Relaxed structures from a DFT study of SiMe3Cl adsorbed on amorphous SiO2 with 2.1 OSiMe3 and 2.1 OH per nm²

They can include metastable forms and reference structures, such as a clean host or a free molecule. Learned potentials proposed many of the starting structures, and made any amorphous part.

A slab (C12ClH45O60Si33), relaxed in r2SCAN+rVV10 with the first 34 atoms held:
151
Lattice="12.0481 0 0 -0.1842 12.0409 0 0 0 35" pbc="T T F"
H 6.495 8.504 5
H 1.397 2.37 5.221
H 5.891 4.253 5.189
H 11.44 11.547 5.236
O 0.269 11.591 5.618
O 0.771 2.226 5.933
O 8.161 3.645 6.092
H 10.633 4.226 6.212
Si 6.606 3.958 6.436
Si 6.571 8.685 6.449
Si 0.771 0.764 6.654
O 7.192 10.182 6.744
H 2.94 4.14 6.884
Si 9.444 3.98 7.027
O 5.941 2.668 7.147
O 7.549 7.546 7.092
O 5.076 8.57 7.086
O 2.237 0.405 7.21
O 6.488 5.182 7.481
O 9.145 0.083 7.704
O 11.695 0.874 7.784
O 9.067 5.368 7.81
O 3.884 10.753 7.875
O 9.703 2.679 7.951
Si 7.654 6.183 7.968
Si 7.948 10.878 8
Si 3.326 0.06 8.346
Si 10.2 1.178 8.301
Si 4.285 9.267 8.312
O 8.806 9.659 8.647
O 2.967 8.441 8.835
O 6.863 11.426 9.101
O 5.329 9.28 9.562
O 2.308 11.819 9.685
Si 3.017 4.3 8.33
O 3.039 5.896 8.459
O 4.474 1.16 8.659
Si 5.366 2.513 8.668
O 4.379 3.739 8.991
O 1.797 3.622 9.158
O 7.31 6.463 9.519
Si 2.863 7.022 9.571
O 6.529 2.622 9.806
O 10.338 1.093 9.904
Si 9.178 9.468 10.217
O 1.416 6.792 10.266
O 11.722 3.274 10.549
O 10.663 10.01 10.454
O 4.133 7.038 10.592
Si 1.288 3.327 10.671
Si 7.09 11.498 10.702
O 9.038 3.166 10.776
O 8.994 7.963 10.758
Si 10.45 2.356 10.928
Si 4.97 8.405 10.925
Si 7.599 2.444 11.017
Si 7.657 7.061 10.973
Si 1.996 0.305 11.125
O 7.939 0.864 11.066
O 8.15 10.352 11.108
O 1.963 1.939 11.21
O 0.302 11.844 11.314
O 6.404 7.958 11.529
O 1.668 4.588 11.654
Si 1.153 6.137 11.727
Si 11.418 10.615 11.744
O 5.824 11.323 11.693
O 3.978 9.266 11.868
O 7.946 5.905 12.045
O 11.667 6.198 12.266
O 0.28 9.381 12.252
O 2.723 11.628 12.261
O 10.755 1.813 12.412
O 7.095 2.8 12.516
O 1.911 7.186 12.73
O 10.344 11.221 12.814
Si 3.35 10.294 12.952
H 7.844 10.188 13.223
Si 1.13 8.505 13.314
Si 5.923 11.324 13.343
Si 10.293 0.677 13.461
O 9.226 4.216 13.636
Si 8.508 5.671 13.551
O 8.75 0.997 13.802
Si 11.243 6.563 13.812
O 7.127 10.367 13.842
O 6.199 0.788 13.883
Si 7.392 1.891 13.855
O 9.653 6.811 13.86
O 2.248 9.524 13.877
O 4.533 10.757 13.937
H 10.071 4.177 14.1
O 0.009 7.893 14.325
H 6.559 6.335 14.495
O 7.329 5.77 14.645
O 11.651 5.31 14.742
O 11.182 0.765 14.796
Cl 4.576 7.355 14.895
O 7.312 2.713 15.222
H 4.224 2.95 15.215
H 10.492 9.71 15.326
H 4.865 4.553 15.595
H 0.4 2.635 15.749
H 1.902 3.552 15.665
H 9.007 10.593 15.692
H 1.177 10.962 15.911
C 4.698 3.551 15.996
H 6.868 9.535 16.027
C 10.026 10.395 16.038
C 0.988 3.409 16.245
Si 10.997 11.97 16.237
Si 0.037 4.995 16.321
H 1.964 6.54 16.344
H 5.355 0.459 16.42
H 3.809 10.247 16.358
Si 6.291 2.756 16.527
H 7.442 7.956 16.559
H 1.503 0.486 16.711
C 0.723 11.613 16.662
H 3.996 3.631 16.829
H 9.843 4.091 16.809
Si 4.997 8.134 16.811
C 6.738 8.761 16.784
C 1.075 6.398 16.965
H 0.519 7.338 16.975
H 9.948 9.872 16.995
C 5.968 1.017 17.13
H 9.38 1.343 17.128
H 2.728 9.056 17.09
C 3.741 9.464 17.114
H 1.273 3.046 17.236
H 9.944 5.795 17.245
H 6.899 0.463 17.278
C 10.49 4.847 17.262
C 10.356 1.021 17.502
H 7.472 4.702 17.487
H 0.803 11.106 17.627
H 10.942 1.916 17.715
H 5.517 5.925 17.771
H 6.998 9.181 17.76
C 7.15 3.728 17.86
H 1.404 6.19 17.987
H 3.805 6.304 17.985
C 4.812 6.722 18.005
H 5.44 1.036 18.088
H 3.901 9.92 18.095
H 8.035 3.201 18.225
H 10.641 4.57 18.308
H 10.196 0.489 18.444
H 6.485 3.887 18.712
H 5.018 7.068 19.023

A slab (C12ClH45O60Si33), relaxed in r2SCAN+rVV10 with the first 34 atoms held:
151
Lattice="12.0481 0 0 -0.1842 12.0409 0 0 0 35" pbc="T T F"
H 6.495 8.504 5
H 1.397 2.37 5.221
H 5.891 4.253 5.189
H 11.44 11.547 5.236
O 0.269 11.591 5.618
O 0.771 2.226 5.933
O 8.161 3.645 6.092
H 10.633 4.226 6.212
Si 6.606 3.958 6.436
Si 6.571 8.685 6.449
Si 0.771 0.764 6.654
O 7.192 10.182 6.744
H 2.94 4.14 6.884
Si 9.444 3.98 7.027
O 5.941 2.668 7.147
O 7.549 7.546 7.092
O 5.076 8.57 7.086
O 2.237 0.405 7.21
O 6.488 5.182 7.481
O 9.145 0.083 7.704
O 11.695 0.874 7.784
O 9.067 5.368 7.81
O 3.884 10.753 7.875
O 9.703 2.679 7.951
Si 7.654 6.183 7.968
Si 7.948 10.878 8
Si 3.326 0.06 8.346
Si 10.2 1.178 8.301
Si 4.285 9.267 8.312
O 8.806 9.659 8.647
O 2.967 8.441 8.835
O 6.863 11.426 9.101
O 5.329 9.28 9.562
O 2.308 11.819 9.685
Si 3.012 4.297 8.332
O 3.012 5.893 8.462
O 4.473 1.162 8.661
Si 5.364 2.514 8.666
O 4.383 3.745 8.989
O 1.802 3.601 9.16
O 7.317 6.447 9.525
Si 2.852 7.02 9.577
O 6.537 2.615 9.798
O 10.343 1.099 9.907
Si 9.206 9.476 10.209
O 1.416 6.787 10.295
O 10.685 10.03 10.463
O 11.74 3.264 10.577
O 4.144 7.025 10.574
Si 1.309 3.322 10.683
O 9.016 7.967 10.72
Si 7.104 11.477 10.7
O 9.044 3.164 10.795
Si 10.46 2.353 10.94
Si 4.971 8.394 10.912
Si 7.606 2.429 11.005
Si 7.675 7.08 10.962
Si 2.015 0.299 11.137
O 7.94 0.849 11.071
O 8.179 10.352 11.104
O 1.982 1.93 11.22
O 0.33 11.829 11.373
O 6.415 7.979 11.511
O 1.716 4.58 11.653
O 5.85 11.264 11.699
Si 1.184 6.125 11.767
Si 11.413 10.614 11.782
O 3.967 9.243 11.853
O 7.988 5.993 12.096
O 0.237 9.36 12.309
O 2.777 11.634 12.256
O 10.725 1.821 12.434
O 11.727 6.134 12.37
O 7.089 2.761 12.507
O 1.954 7.203 12.729
O 10.318 11.241 12.825
Si 3.357 10.278 12.941
Si 1.141 8.492 13.341
H 7.954 10.229 13.346
Si 5.947 11.221 13.344
Si 10.288 0.693 13.5
Si 8.345 6.166 13.686
Si 7.337 1.835 13.837
H 4.322 3.227 13.78
O 9.727 7.019 13.807
O 7.128 10.225 13.847
O 6.209 0.685 13.885
O 8.742 1.029 13.873
H 5.142 4.787 13.932
Si 11.266 6.555 13.899
O 2.252 9.537 13.871
O 4.562 10.657 13.936
H 6.959 7.858 14.229
O 8.656 4.751 14.354
O 0.099 7.858 14.397
C 4.616 4.007 14.488
O 7.151 6.942 14.461
H 7.998 4.144 14.73
O 11.174 0.755 14.83
H 3.699 4.452 14.883
O 11.558 5.351 14.9
H 4.544 8.133 14.864
O 7.104 2.759 15.138
H 10.503 9.689 15.259
H 4.674 6.595 15.714
H 9.007 10.535 15.68
H 3.159 7.517 15.764
C 4.248 7.596 15.768
H 0.484 2.724 15.915
Si 5.669 3.31 15.857
H 1.183 10.972 15.948
H 4.465 1.153 15.951
C 10.035 10.341 15.999
H 1.846 3.816 16.176
Si 10.976 11.927 16.26
Si 11.753 4.987 16.509
H 7.039 9.248 16.491
C 0.86 3.53 16.55
H 6.726 5.42 16.559
H 4.269 10.785 16.589
C 4.829 1.875 16.684
H 9.606 3.765 16.715
C 0.697 11.594 16.705
H 1.458 0.475 16.801
H 9.976 9.783 16.938
H 1.436 6.699 17.006
C 6.229 4.591 17.069
H 9.292 1.184 17.224
C 10.087 4.594 17.236
H 9.425 5.46 17.159
H 3.971 2.225 17.265
H 11.863 7.341 17.28
H 7.182 7.685 17.293
Si 4.839 8.5 17.281
C 6.69 8.656 17.342
H 5.502 1.355 17.369
C 0.443 6.453 17.388
H 2.943 10.057 17.495
C 4.028 10.159 17.451
C 10.299 0.91 17.551
H 0.989 3.142 17.564
H 5.388 5.005 17.631
H 0.756 11.063 17.658
H 10.84 1.831 17.771
H 6.933 4.164 17.788
H 10.173 4.333 18.294
H 7.004 9.16 18.259
H 4.358 10.673 18.355
H 10.204 0.346 18.483
H 0.55 6.247 18.456
Cl 4.238 7.361 18.929

A slab (C12ClH45O60Si33), relaxed in r2SCAN+rVV10 with the first 34 atoms held:
151
Lattice="12.0481 0 0 -0.1842 12.0409 0 0 0 35" pbc="T T F"
H 6.495 8.504 5
H 1.397 2.37 5.221
H 5.891 4.253 5.189
H 11.44 11.547 5.236
O 0.269 11.591 5.618
O 0.771 2.226 5.933
O 8.161 3.645 6.092
H 10.633 4.226 6.212
Si 6.606 3.958 6.436
Si 6.571 8.685 6.449
Si 0.771 0.764 6.654
O 7.192 10.182 6.744
H 2.94 4.14 6.884
Si 9.444 3.98 7.027
O 5.941 2.668 7.147
O 7.549 7.546 7.092
O 5.076 8.57 7.086
O 2.237 0.405 7.21
O 6.488 5.182 7.481
O 9.145 0.083 7.704
O 11.695 0.874 7.784
O 9.067 5.368 7.81
O 3.884 10.753 7.875
O 9.703 2.679 7.951
Si 7.654 6.183 7.968
Si 7.948 10.878 8
Si 3.326 0.06 8.346
Si 10.2 1.178 8.301
Si 4.285 9.267 8.312
O 8.806 9.659 8.647
O 2.967 8.441 8.835
O 6.863 11.426 9.101
O 5.329 9.28 9.562
O 2.308 11.819 9.685
Si 3.015 4.296 8.33
O 3.017 5.893 8.453
O 4.471 1.164 8.661
Si 5.364 2.514 8.664
O 4.384 3.745 8.991
O 1.806 3.6 9.16
O 7.328 6.413 9.541
Si 2.849 7.018 9.568
O 6.543 2.623 9.788
O 10.341 1.087 9.907
Si 9.209 9.469 10.209
O 1.407 6.779 10.273
O 10.7 9.99 10.47
O 11.742 3.258 10.569
O 4.132 7.025 10.575
Si 1.309 3.316 10.679
O 9.008 7.955 10.714
Si 7.11 11.466 10.71
O 9.057 3.162 10.775
Si 10.466 2.343 10.936
Si 4.955 8.401 10.906
Si 7.614 2.439 10.99
Si 7.66 7.087 10.968
Si 2.007 0.29 11.136
O 7.917 0.857 11.09
O 8.195 10.355 11.087
O 1.972 1.924 11.221
O 0.327 11.806 11.364
O 6.397 7.988 11.486
O 1.71 4.578 11.65
Si 1.183 6.125 11.747
O 5.864 11.234 11.716
Si 11.404 10.6 11.791
O 3.954 9.246 11.85
O 7.941 6.066 12.192
O 2.763 11.633 12.261
O 10.727 1.821 12.435
O 11.724 6.144 12.351
O 0.216 9.353 12.367
O 7.125 2.834 12.488
O 1.963 7.199 12.705
O 10.31 11.25 12.81
Si 3.364 10.284 12.942
Si 1.161 8.478 13.353
Si 5.961 11.267 13.365
Si 10.266 0.684 13.491
H 4.267 3.357 13.738
Si 8.267 6.503 13.736
O 6.185 0.766 13.826
Si 7.336 1.888 13.812
O 9.764 7.102 13.808
O 8.749 1.111 13.892
H 5.184 4.855 13.906
Si 11.269 6.554 13.879
O 2.272 9.524 13.877
H 7.317 9.52 13.92
O 4.561 10.694 13.927
O 7.218 10.491 13.979
O 7.343 7.767 14.21
O 0.159 7.793 14.424
C 4.61 4.105 14.458
H 6.453 7.57 14.542
H 7.802 4.399 14.668
O 11.161 0.724 14.824
O 8.127 5.305 14.781
O 11.449 5.294 14.842
H 3.729 4.606 14.866
O 7.089 2.84 15.096
H 10.527 9.625 15.209
H 4.42 1.137 15.745
H 0.395 2.583 15.699
Cl 4.492 7.507 15.654
H 9.051 10.474 15.663
Si 5.626 3.312 15.803
H 1.809 3.631 15.787
H 1.231 10.918 15.778
C 10.081 10.27 15.968
Si 11.033 11.85 16.216
C 0.87 3.373 16.283
Si 11.817 4.865 16.401
C 4.756 1.833 16.515
H 5.247 10.798 16.459
C 0.778 11.51 16.577
H 1.535 0.394 16.674
H 1.605 6.501 16.7
H 9.648 3.731 16.765
H 6.617 5.348 16.777
H 7.417 8.692 16.762
H 3.563 10.443 16.834
H 10.048 9.704 16.904
H 3.878 2.164 17.078
H 5.405 1.289 17.205
C 6.087 4.481 17.169
C 0.679 6.265 17.231
C 4.589 10.32 17.185
H 9.4 1.071 17.31
H 1.114 2.972 17.271
C 10.215 4.512 17.277
H 9.588 5.407 17.292
H 0.079 7.177 17.267
Si 5.04 8.539 17.413
H 0.885 10.946 17.508
C 10.424 0.801 17.579
C 6.872 8.333 17.637
H 5.188 4.825 17.685
H 10.969 1.724 17.782
H 7.152 7.293 17.813
H 6.733 3.986 17.898
H 4.69 10.848 18.137
H 10.38 4.193 18.309
H 0.94 5.99 18.257
H 10.385 0.222 18.506
H 7.197 8.922 18.5
H 2.982 7.855 18.59
C 4.053 7.756 18.779
H 4.282 6.695 18.887
H 4.276 8.248 19.73

A slab (C12ClH45O60Si33), relaxed in r2SCAN+rVV10 with the first 34 atoms held:
151
Lattice="12.0481 0 0 -0.1842 12.0409 0 0 0 35" pbc="T T F"
H 6.495 8.504 5
H 1.397 2.37 5.221
H 5.891 4.253 5.189
H 11.44 11.547 5.236
O 0.269 11.591 5.618
O 0.771 2.226 5.933
O 8.161 3.645 6.092
H 10.633 4.226 6.212
Si 6.606 3.958 6.436
Si 6.571 8.685 6.449
Si 0.771 0.764 6.654
O 7.192 10.182 6.744
H 2.94 4.14 6.884
Si 9.444 3.98 7.027
O 5.941 2.668 7.147
O 7.549 7.546 7.092
O 5.076 8.57 7.086
O 2.237 0.405 7.21
O 6.488 5.182 7.481
O 9.145 0.083 7.704
O 11.695 0.874 7.784
O 9.067 5.368 7.81
O 3.884 10.753 7.875
O 9.703 2.679 7.951
Si 7.654 6.183 7.968
Si 7.948 10.878 8
Si 3.326 0.06 8.346
Si 10.2 1.178 8.301
Si 4.285 9.267 8.312
O 8.806 9.659 8.647
O 2.967 8.441 8.835
O 6.863 11.426 9.101
O 5.329 9.28 9.562
O 2.308 11.819 9.685
Si 3.01 4.299 8.332
O 3.009 5.895 8.465
O 4.472 1.163 8.66
Si 5.362 2.516 8.664
O 4.381 3.746 8.988
O 1.8 3.605 9.161
O 7.315 6.457 9.523
Si 2.849 7.022 9.58
O 6.539 2.62 9.79
O 10.341 1.1 9.906
Si 9.199 9.479 10.212
O 1.414 6.792 10.301
O 10.676 10.036 10.462
O 11.74 3.267 10.574
O 4.14 7.028 10.578
Si 1.308 3.325 10.684
O 9.01 7.972 10.734
Si 7.098 11.485 10.699
O 9.044 3.168 10.794
Si 10.46 2.356 10.938
Si 4.969 8.397 10.916
Si 7.604 2.436 11
Si 7.671 7.078 10.965
Si 2.014 0.303 11.135
O 7.937 0.856 11.067
O 8.168 10.354 11.106
O 1.986 1.935 11.218
O 0.323 11.846 11.356
O 6.407 7.966 11.525
O 1.71 4.584 11.656
O 5.836 11.28 11.689
Si 1.178 6.127 11.771
Si 11.419 10.623 11.771
O 3.967 9.246 11.858
O 7.98 5.963 12.073
O 0.263 9.376 12.277
O 2.767 11.633 12.257
O 10.731 1.821 12.429
O 11.716 6.134 12.368
O 7.073 2.773 12.495
O 1.938 7.204 12.743
O 10.333 11.241 12.829
Si 3.355 10.28 12.946
Si 1.135 8.508 13.336
H 7.911 10.196 13.256
Si 5.938 11.25 13.335
Si 10.281 0.695 13.49
Si 8.397 5.975 13.651
O 8.73 1.027 13.842
Si 7.334 1.846 13.82
O 9.696 6.945 13.828
O 7.148 10.303 13.837
O 6.182 0.72 13.868
H 4.26 2.993 13.917
Si 11.261 6.564 13.894
O 2.247 9.546 13.877
O 4.559 10.677 13.936
H 4.992 4.602 14.033
O 8.863 4.518 14.143
H 6.543 7.147 14.292
O 0.048 7.903 14.367
C 4.536 3.794 14.609
O 7.175 6.483 14.582
H 8.241 4.014 14.694
O 11.145 0.773 14.836
O 11.625 5.395 14.92
H 3.615 4.186 15.047
O 7.144 2.75 15.147
H 10.571 9.721 15.384
Cl 4.151 7.258 15.641
H 9.005 10.493 15.658
Si 5.698 3.173 15.921
H 4.702 0.906 16.048
H 0.384 2.819 16.094
H 6.654 9.464 16.075
C 10.016 10.377 16.058
H 1.115 11.18 16.164
H 3.663 10.478 16.3
Si 10.861 12.019 16.299
H 1.781 3.835 16.456
Si 11.737 5.132 16.551
C 0.749 3.618 16.744
H 6.551 5.358 16.688
C 5.015 1.663 16.768
H 9.534 4.017 16.781
H 1.465 6.815 16.918
C 0.558 11.787 16.883
H 1.268 0.697 16.991
H 9.063 1.26 17.022
H 9.395 5.757 17.022
H 7.138 8.033 16.98
C 6.503 8.922 17.01
H 9.924 9.859 17.018
C 6.159 4.461 17.17
C 10.02 4.884 17.231
H 11.923 7.511 17.234
C 3.587 9.931 17.24
Si 4.722 8.468 17.258
H 5.754 1.212 17.437
H 4.144 1.933 17.371
C 0.485 6.613 17.358
H 2.552 9.605 17.358
C 10.041 1.035 17.459
H 10.535 1.983 17.675
H 5.27 4.743 17.739
H 0.759 3.25 17.773
H 6.845 9.559 17.831
H 0.592 11.271 17.846
H 6.906 4.081 17.871
H 3.82 10.62 18.057
H 10.039 4.74 18.315
H 9.872 0.519 18.408
H 0.62 6.442 18.429
C 4.478 7.481 18.817
H 5.205 6.673 18.905
H 3.475 7.051 18.86
H 4.597 8.137 19.684

A slab (C12ClH45O60Si33), relaxed in r2SCAN+rVV10 with the first 34 atoms held:
151
Lattice="12.0481 0 0 -0.1842 12.0409 0 0 0 35" pbc="T T F"
H 6.495 8.504 5
H 1.397 2.37 5.221
H 5.891 4.253 5.189
H 11.44 11.547 5.236
O 0.269 11.591 5.618
O 0.771 2.226 5.933
O 8.161 3.645 6.092
H 10.633 4.226 6.212
Si 6.606 3.958 6.436
Si 6.571 8.685 6.449
Si 0.771 0.764 6.654
O 7.192 10.182 6.744
H 2.94 4.14 6.884
Si 9.444 3.98 7.027
O 5.941 2.668 7.147
O 7.549 7.546 7.092
O 5.076 8.57 7.086
O 2.237 0.405 7.21
O 6.488 5.182 7.481
O 9.145 0.083 7.704
O 11.695 0.874 7.784
O 9.067 5.368 7.81
O 3.884 10.753 7.875
O 9.703 2.679 7.951
Si 7.654 6.183 7.968
Si 7.948 10.878 8
Si 3.326 0.06 8.346
Si 10.2 1.178 8.301
Si 4.285 9.267 8.312
O 8.806 9.659 8.647
O 2.967 8.441 8.835
O 6.863 11.426 9.101
O 5.329 9.28 9.562
O 2.308 11.819 9.685
Si 3.021 4.28 8.324
O 3.031 5.878 8.441
O 4.474 1.159 8.661
Si 5.367 2.51 8.663
O 4.386 3.738 8.995
O 1.808 3.554 9.123
O 7.346 6.419 9.542
Si 2.858 7.009 9.546
O 6.552 2.62 9.776
O 10.336 1.091 9.908
O 1.395 6.773 10.209
Si 9.187 9.496 10.215
O 10.659 10.058 10.48
O 11.754 3.234 10.561
Si 1.322 3.282 10.648
O 4.133 7.015 10.563
O 9.036 7.977 10.7
Si 7.083 11.487 10.715
O 9.056 3.169 10.787
Si 10.463 2.344 10.941
Si 4.976 8.377 10.906
Si 7.612 2.442 10.988
Si 7.707 7.089 10.966
Si 1.992 0.272 11.135
O 7.932 0.862 11.076
O 8.134 10.339 11.101
O 1.992 1.907 11.223
O 0.294 11.839 11.351
O 6.417 7.95 11.496
O 1.744 4.564 11.577
Si 1.154 6.085 11.657
O 5.82 11.328 11.722
Si 11.374 10.642 11.802
O 3.997 9.216 11.877
O 11.684 6.041 12.23
O 8.096 6.077 12.155
O 2.694 11.552 12.26
O 0.172 9.385 12.372
O 10.716 1.843 12.45
O 7.082 2.832 12.471
O 1.881 7.162 12.652
O 10.308 11.284 12.851
Si 3.329 10.224 12.952
Si 1.063 8.422 13.318
Si 5.889 11.345 13.377
Si 10.24 0.722 13.518
H 7.433 9.677 13.599
Si 8.361 6.401 13.73
Si 7.313 1.931 13.818
O 6.14 0.824 13.915
O 8.703 1.101 13.857
Si 11.452 6.196 13.858
O 2.241 9.404 13.858
O 4.497 10.732 13.931
H 2.89 3.563 13.953
H 3.332 5.272 13.978
O 8.165 8.01 13.962
O 7.152 10.539 13.951
O 9.887 6.028 14.145
O -0.003 7.68 14.306
C 3.044 4.426 14.605
H 7.228 4.656 14.612
O 0.23 5.065 14.631
H 5.564 8.079 14.63
O 7.317 5.623 14.663
O 11.085 0.802 14.884
H 8.227 8.267 14.895
H 10.581 9.659 15.01
O 7.211 2.96 15.052
H 1.412 11.353 15.081
H 3.891 4.199 15.26
H 3.927 8.004 15.285
H 5.023 6.612 15.44
C 4.962 7.7 15.458
Si 1.529 4.777 15.625
H 9.217 10.457 15.794
C 10.282 10.225 15.893
H 0.744 2.484 15.984
C 1.051 11.505 16.098
Si 11.261 11.791 16.13
H 2.036 7.155 16.188
H 10.009 2.906 16.273
H 5.938 10.724 16.373
H 1.773 0.318 16.518
H 9.426 4.562 16.477
C 1.074 3.292 16.64
Si 7.574 2.967 16.692
C 1.775 6.25 16.739
H 1.323 10.618 16.677
H 7.856 0.498 16.752
H 10.397 9.573 16.762
C 9.331 3.54 16.85
H 4.293 10.517 16.973
H 6.526 5.157 17.067
Si 5.548 8.406 17.067
C 5.338 10.244 17.146
H 6.225 0.985 17.201
H 1.918 2.933 17.234
Cl 7.624 8.046 17.209
C 7.281 1.24 17.311
H 0.253 3.528 17.319
H 0.867 6.459 17.311
H 5.358 3.85 17.35
H 2.581 6.048 17.449
C 6.396 4.16 17.491
C 10.975 0.507 17.764
H 9.905 0.698 17.841
H 9.662 3.525 17.892
H 11.506 1.44 17.951
H 5.649 10.638 18.115
H 7.539 1.137 18.368
H 4.91 6.503 18.528
H 6.584 4.224 18.566
C 4.799 7.588 18.56
H 3.733 7.822 18.62
H 11.058 11.845 18.559
H 5.276 7.952 19.472

A slab (C12ClH45O60Si33), relaxed in r2SCAN+rVV10 with the first 34 atoms held:
151
Lattice="12.0481 0 0 -0.1842 12.0409 0 0 0 35" pbc="T T F"
H 6.495 8.504 5
H 1.397 2.37 5.221
H 5.891 4.253 5.189
H 11.44 11.547 5.236
O 0.269 11.591 5.618
O 0.771 2.226 5.933
O 8.161 3.645 6.092
H 10.633 4.226 6.212
Si 6.606 3.958 6.436
Si 6.571 8.685 6.449
Si 0.771 0.764 6.654
O 7.192 10.182 6.744
H 2.94 4.14 6.884
Si 9.444 3.98 7.027
O 5.941 2.668 7.147
O 7.549 7.546 7.092
O 5.076 8.57 7.086
O 2.237 0.405 7.21
O 6.488 5.182 7.481
O 9.145 0.083 7.704
O 11.695 0.874 7.784
O 9.067 5.368 7.81
O 3.884 10.753 7.875
O 9.703 2.679 7.951
Si 7.654 6.183 7.968
Si 7.948 10.878 8
Si 3.326 0.06 8.346
Si 10.2 1.178 8.301
Si 4.285 9.267 8.312
O 8.806 9.659 8.647
O 2.967 8.441 8.835
O 6.863 11.426 9.101
O 5.329 9.28 9.562
O 2.308 11.819 9.685
Si 3.025 4.285 8.322
O 3.047 5.882 8.434
O 4.473 1.159 8.66
Si 5.365 2.509 8.658
O 4.387 3.737 8.997
O 1.81 3.568 9.125
O 7.35 6.414 9.546
Si 2.86 7.008 9.543
O 6.56 2.619 9.755
O 10.341 1.095 9.909
O 1.391 6.758 10.191
Si 9.188 9.496 10.216
O 10.66 10.057 10.496
O 11.756 3.248 10.552
Si 1.324 3.288 10.647
O 4.131 7.018 10.565
O 9.038 7.976 10.695
Si 7.084 11.489 10.715
O 9.057 3.177 10.772
Si 10.466 2.357 10.931
Si 4.976 8.379 10.908
Si 7.614 2.447 10.967
Si 7.709 7.089 10.97
Si 1.996 0.27 11.138
O 7.931 0.868 11.073
O 8.137 10.343 11.099
O 1.986 1.906 11.213
O 0.303 11.827 11.37
O 6.418 7.951 11.497
O 1.747 4.568 11.584
Si 1.15 6.09 11.649
O 5.821 11.326 11.719
Si 11.363 10.647 11.823
O 3.999 9.218 11.88
O 11.686 6.037 12.238
O 8.092 6.089 12.174
O 2.707 11.556 12.262
O 10.719 1.867 12.444
O 7.062 2.857 12.435
O 0.126 9.388 12.435
O 1.876 7.184 12.623
O 10.29 11.314 12.853
Si 3.335 10.225 12.96
Si 1.063 8.419 13.336
Si 5.89 11.356 13.375
Si 10.22 0.756 13.509
H 2.665 3.248 13.684
Si 8.382 6.443 13.741
H 7.398 9.674 13.665
O 8.686 1.151 13.842
Si 7.286 1.965 13.785
O 6.125 0.846 13.882
Si 11.466 6.168 13.871
O 8.272 8.071 13.929
O 2.241 9.41 13.86
O 7.172 10.577 13.949
O 4.508 10.727 13.937
O 9.895 6.029 14.164
O 0.03 7.641 14.335
H 1.417 2.252 14.443
C 2.208 2.982 14.638
H 7.166 4.769 14.622
O 0.216 5.01 14.623
H 3.22 6.083 14.639
O 7.294 5.731 14.683
H 8.794 8.415 14.666
O 11.056 0.842 14.882
O 7.155 3.002 15.011
H 10.704 9.692 14.96
H 1.435 11.417 15.13
H 2.974 2.492 15.245
Si 1.521 4.479 15.499
C 2.799 5.831 15.615
H 9.267 10.441 15.675
C 10.332 10.231 15.833
H 6.419 9.264 15.92
H 2.381 6.744 16.048
H 5.765 7.638 16.127
C 1.047 11.631 16.126
Si 11.249 11.832 16.118
H 9.893 2.821 16.308
H 3.627 5.511 16.255
H 1.709 0.507 16.477
H 9.319 4.475 16.544
H 7.777 0.424 16.564
C 5.96 8.583 16.639
Si 7.46 2.888 16.656
H 10.424 9.57 16.699
H 1.359 10.815 16.782
C 9.212 3.445 16.891
H 5 9.016 16.937
H 6.117 0.842 16.983
C 7.163 1.116 17.148
H 0.096 3.291 17.111
H 6.362 5.037 17.087
C 0.884 4.042 17.192
H 5.219 3.698 17.311
C 6.248 4.025 17.482
Cl 8.722 7.237 17.501
H 0.459 4.913 17.695
C 10.891 0.492 17.756
H 9.816 0.668 17.803
H 1.677 3.638 17.826
H 9.526 3.408 17.937
H 11.399 1.427 17.997
Si 7.042 8.327 18.121
H 8.27 10.475 18.083
H 7.39 0.955 18.204
H 10.957 11.811 18.54
H 6.418 4.06 18.561
C 7.692 9.922 18.824
H 5.757 6.419 19.043
H 6.865 10.559 19.147
C 6.19 7.336 19.445
H 8.335 9.735 19.687
H 5.38 7.927 19.881
H 6.88 7.066 20.246
